Relaxed surfaces of TmLiS2 (P4/mmm)

Miller indices refer to the conventional cell with roughly a = 3.8 Å, c = 5.3 Å. A slab's termination, or an adsorbate's site, needn't be the most stable one. Unless it was free, the lattice is the bulk crystal's, which may come from another functional.

A (110) slab (6 Li, 12 S and 6 Tm atoms), relaxed in r2SCAN:
24
Lattice="5.2308 0 0 0 5.4453 0 0 0 28.9134" pbc="T T F"
S 2.615 0 7.367
Tm 0 0 7.684
S 0 2.723 7.71
Li 2.615 2.723 7.895
S 0 0 10.347
Tm 0 2.723 10.331
S 2.615 2.723 10.427
Li 2.615 0 10.484
Tm 0 0 13.101
S 2.615 0 13.081
S 0 2.723 13.11
Li 2.615 2.723 13.094
S 0 0 15.804
Li 2.615 0 15.82
Tm 0 2.723 15.813
S 2.615 2.723 15.833
Li 2.615 2.723 18.429
S 2.615 0 18.486
Tm 0 0 18.582
S 0 2.723 18.566
Li 2.615 0 21.019
S 0 0 21.203
Tm 0 2.723 21.23
S 2.615 2.723 21.546

A (101) slab (10 Li, 20 S and 10 Tm atoms), relaxed in r2SCAN:
40
Lattice="6.4951 0 0 0 7.7009 0 0 0 30.8045" pbc="T T F"
S 3.392 1.826 7.718
S 5.076 5.677 7.731
Tm 4.249 3.763 9.151
Tm 4.249 7.59 9.151
Li 1.27 1.826 9.339
Li 0.396 5.677 9.378
S 6.413 0.031 10.563
S 6.412 3.622 10.564
S 2.979 5.677 10.68
S 3.123 1.826 10.98
Tm 1.932 3.745 12.276
Tm 1.931 7.608 12.276
Li 5.13 1.827 12.393
Li 5.016 5.676 12.459
S 0.753 1.826 13.844
S 0.742 5.677 13.82
S 4.027 3.783 13.865
S 4.028 7.57 13.864
Li 2.87 1.827 15.412
Tm 6.143 3.751 15.402
Li 2.919 5.677 15.393
Tm 6.142 7.602 15.402
S 1.762 3.719 16.941
S 1.762 7.633 16.94
S 5.047 1.826 16.984
S 5.036 5.677 16.96
Li 0.774 1.825 18.345
Li 0.659 5.677 18.412
Tm 3.858 3.757 18.528
Tm 3.858 7.596 18.528
S 2.666 5.677 19.825
S 2.811 1.826 20.125
S 5.872 3.882 20.241
S 5.873 7.472 20.24
Li 5.393 1.826 21.426
Li 4.519 5.677 21.466
Tm 1.541 3.74 21.653
Tm 1.541 7.613 21.653
S 0.713 1.826 23.073
S 2.397 5.677 23.086

A (100) slab (8 Li, 16 S and 8 Tm atoms), relaxed in r2SCAN:
32
Lattice="5.2308 0 0 0 7.7009 0 0 0 30.7018" pbc="T T F"
S 2.615 0 7.486
Tm 0 0 7.9
S 0 1.857 9.62
S 0 5.844 9.62
Li 2.615 1.729 9.834
Li 2.615 5.972 9.834
Tm 0 3.85 11.389
S 2.615 3.85 11.355
Tm 0 0 11.559
S 2.615 0 11.618
S 0 1.956 13.431
S 0 5.745 13.431
Li 2.615 1.926 13.487
Li 2.615 5.774 13.487
Tm 0 3.85 15.341
S 2.615 3.85 15.328
Tm 0 0 15.361
S 2.615 0 15.374
Li 2.615 1.924 17.215
Li 2.615 5.777 17.215
S 0 1.894 17.271
S 0 5.807 17.271
Tm 0 3.85 19.143
S 2.615 3.85 19.084
Tm 0 0 19.313
S 2.615 0 19.347
Li 2.615 2.121 20.868
Li 2.615 5.58 20.868
S 0 1.994 21.082
S 0 5.707 21.082
Tm 0 3.85 22.802
S 2.615 3.85 23.216

A (001) slab (6 Li, 12 S and 6 Tm atoms), relaxed in r2SCAN:
24
Lattice="3.8504 0 0 0 7.7009 0 0 0 30.9923" pbc="T T F"
Li 1.925 6.753 7.02
S 0 0.003 7.52
Tm 0 7.615 9.981
S 1.925 5.593 10.127
S 1.925 1.898 10.196
Tm 0 3.743 10.522
Li 1.925 1.71 12.816
Li 1.925 5.774 12.824
S 0 7.586 12.783
S 0 3.764 12.974
Tm 0 7.597 15.364
S 1.925 1.823 15.491
S 1.925 5.673 15.501
Tm 0 3.747 15.628
S 0 7.615 18.018
Li 1.925 1.924 18.169
S 0 3.736 18.209
Li 1.925 5.561 18.177
Tm 0 7.593 20.47
S 1.925 5.749 20.797
S 1.925 1.743 20.866
Tm 0 3.765 21.011
S 0 3.854 23.472
Li 1.925 2.902 23.972

A (103) slab (14 Li, 28 S and 14 Tm atoms), relaxed in r2SCAN:
56
Lattice="7.7009 0 0 0 12.6804 0 0 0 26.4183" pbc="T T F"
Li 1.876 5.437 7.929
Tm 0.013 12.346 8.034
S 1.828 10.617 8.193
S 5.87 10.642 8.211
S 0.066 4.155 8.526
S 3.872 4.542 8.491
Li 5.572 3.051 9.198
Li 2.207 2.962 9.304
Tm 3.861 9.297 9.356
Tm 7.689 9.15 9.516
S 1.929 7.345 9.78
S 5.748 7.411 9.926
S 3.839 1.102 9.962
S 7.694 0.874 10.098
Tm 7.672 5.532 10.647
Li 5.537 12.157 10.731
Tm 3.851 5.647 10.752
Li 2.127 12.124 10.772
S 3.844 10.349 11.564
S 1.913 3.912 11.698
S 5.784 3.897 11.654
S 0.058 10.198 11.71
Tm 3.844 2.111 12.286
Tm 0.005 2.165 12.423
Li 1.815 8.314 12.543
Li 5.865 8.296 12.488
S 1.924 0.41 13.221
S 5.775 0.398 13.197
S 7.692 6.668 13.195
S 3.842 6.82 13.223
Li 2.015 5.192 13.93
Li 5.666 5.174 13.875
Tm 3.856 11.324 13.995
Tm 7.694 11.377 14.132
S 3.908 3.29 14.708
S 5.763 9.576 14.72
S 1.933 9.592 14.765
S 7.694 3.14 14.854
Li 5.977 1.365 15.646
Li 1.686 1.331 15.687
Tm 0 7.841 15.667
Tm 3.821 7.956 15.771
S 3.843 12.614 16.32
S 1.897 6.077 16.492
S 7.689 12.387 16.456
S 5.779 6.144 16.638
Tm 3.839 4.339 16.902
Tm 0.01 4.191 17.062
Li 6.057 10.527 17.114
Li 1.722 10.437 17.22
S 0.021 8.947 17.927
S 3.916 9.333 17.892
S 2.02 2.846 18.207
S 5.679 2.871 18.225
Tm 3.863 1.142 18.385
Li 5.726 8.051 18.49

A (001) slab (3 Li, 6 S and 3 Tm atoms), relaxed in r2SCAN with the first 4 atoms held:
12
Lattice="3.8504 0 0 0 3.8504 0 0 0 28.3769" pbc="T T F"
S 0 0 12.881
Li 1.925 1.925 12.881
Tm 0 0 15.496
S 1.925 1.925 15.496
S 0 0 7.592
Li 1.925 1.925 7.553
Tm 0 0 10.132
S 1.925 1.925 10.302
Li 1.925 1.925 18.07
S 0 0 18.238
Tm 0 0 20.696
S 1.925 1.925 21.136
